Relaxed surfaces of HfZrN (P3m1)

Miller indices refer to the conventional cell with roughly a = 3.3 Å, c = 5.2 Å. A slab's termination, or an adsorbate's site, needn't be the most stable one. Unless it was free, the lattice is the bulk crystal's, which may come from another functional.

A (0001) slab (2 Hf, 2 N and 2 Zr atoms), relaxed in RPBE with the first 3 atoms held:
6
Lattice="3.285 0 0 -1.6425 2.8449 0 0 0 22.8131" pbc="T T F"
Hf 0 0 6.295
N 1.642 0.948 7.522
Zr 0 1.897 8.808
Hf 0 0 11.526
N 1.642 0.948 12.746
Zr 0 1.897 14.036

A (0001) slab with H added as an adsorbate (1 H, 8 Hf, 8 N and 8 Zr atoms), relaxed in RPBE with the first 12 atoms held:
25
Lattice="6.57 0 0 -3.285 5.6898 0 0 0 22.8131" pbc="T T F"
Hf 0 0 6.295
Hf 3.285 0 6.295
Hf -1.642 2.845 6.295
Hf 1.642 2.845 6.295
N 1.642 0.948 7.522
N 4.927 0.948 7.522
N 0 3.793 7.522
N 3.285 3.793 7.522
Zr 0 1.897 8.808
Zr 3.285 1.897 8.808
Zr -1.642 4.741 8.808
Zr 1.642 4.741 8.808
Hf 0 0 11.507
Hf -1.638 2.848 11.526
Hf 1.638 2.848 11.526
Hf 0 5.684 11.526
N 1.637 0.945 12.745
N 4.933 0.945 12.745
N 0 3.793 12.737
N 3.285 3.799 12.745
Zr 0 1.896 14.027
Zr 3.285 1.897 14.023
Zr -1.643 4.742 14.027
Zr 1.643 4.742 14.027
H 0 0 15.014

A (0001) slab with OH added as an adsorbate (1 H, 8 Hf, 8 N, 1 O and 8 Zr atoms), relaxed in RPBE with the first 12 atoms held:
26
Lattice="6.57 0 0 -3.285 5.6898 0 0 0 22.8131" pbc="T T F"
Zr 0 1.897 6.296
Zr 3.285 1.897 6.296
Zr -1.642 4.741 6.296
Zr 1.642 4.741 6.296
N 1.642 0.948 7.587
N 4.927 0.948 7.587
N 0 3.793 7.587
N 3.285 3.793 7.587
Hf 0 0 8.808
Hf 3.285 0 8.808
Hf -1.642 2.845 8.808
Hf 1.642 2.845 8.808
Zr -0.006 1.894 11.514
Zr 3.293 1.894 11.514
Zr -1.642 4.743 11.505
Zr 1.643 4.75 11.515
N 1.643 0.927 12.844
N 4.929 0.95 12.786
N -0.018 3.806 12.843
N 3.306 3.806 12.843
Hf 3.321 0.022 14.029
Hf 6.534 0.022 14.028
Hf 1.644 2.846 13.993
Hf 4.928 2.805 14.029
O -1.64 4.743 15.283
H -1.636 4.746 16.253

A (0001) slab with OH added as an adsorbate (1 H, 8 Hf, 8 N, 1 O and 8 Zr atoms), relaxed in RPBE with the first 12 atoms held:
26
Lattice="6.57 0 0 -3.285 5.6898 0 0 0 22.8131" pbc="T T F"
Hf 0 0 6.295
Hf 3.285 0 6.295
Hf -1.642 2.845 6.295
Hf 1.642 2.845 6.295
N 1.642 0.948 7.522
N 4.927 0.948 7.522
N 0 3.793 7.522
N 3.285 3.793 7.522
Zr 0 1.897 8.808
Zr 3.285 1.897 8.808
Zr -1.642 4.741 8.808
Zr 1.642 4.741 8.808
Hf 0.01 0.004 11.51
Hf 3.276 0.004 11.51
Hf -1.642 2.844 11.505
Hf 1.643 2.833 11.51
N 1.643 0.947 12.731
N 4.927 0.957 12.748
N -0.008 3.788 12.748
N 3.293 3.788 12.748
Zr 0.011 1.89 14.029
Zr 3.274 1.89 14.029
Zr 1.643 4.741 13.969
Zr -1.643 4.754 14.028
O -1.642 2.843 15.344
H -1.641 2.844 16.313

A (0001) slab with OH added as an adsorbate (1 H, 8 Hf, 8 N, 1 O and 8 Zr atoms), relaxed in RPBE with the first 12 atoms held:
26
Lattice="6.57 0 0 -3.285 5.6898 0 0 0 22.8131" pbc="T T F"
Hf 0 0 6.295
Hf 3.285 0 6.295
Hf -1.642 2.845 6.295
Hf 1.642 2.845 6.295
N 1.642 0.948 7.522
N 4.927 0.948 7.522
N 0 3.793 7.522
N 3.285 3.793 7.522
Zr 0 1.897 8.808
Zr 3.285 1.897 8.808
Zr -1.642 4.741 8.808
Zr 1.642 4.741 8.808
Hf 1.646 2.837 11.514
Hf 4.924 2.837 11.514
Hf 0 5.688 11.513
Hf 3.285 5.684 11.537
N 1.632 0.936 12.731
N 4.938 0.936 12.731
N 0 3.787 12.719
N 3.285 3.8 12.731
Zr 3.285 1.891 13.981
Zr 0 1.904 14.064
Zr -1.631 4.729 14.064
Zr 1.631 4.729 14.064
O 0 3.786 15.405
H 0 3.787 16.376
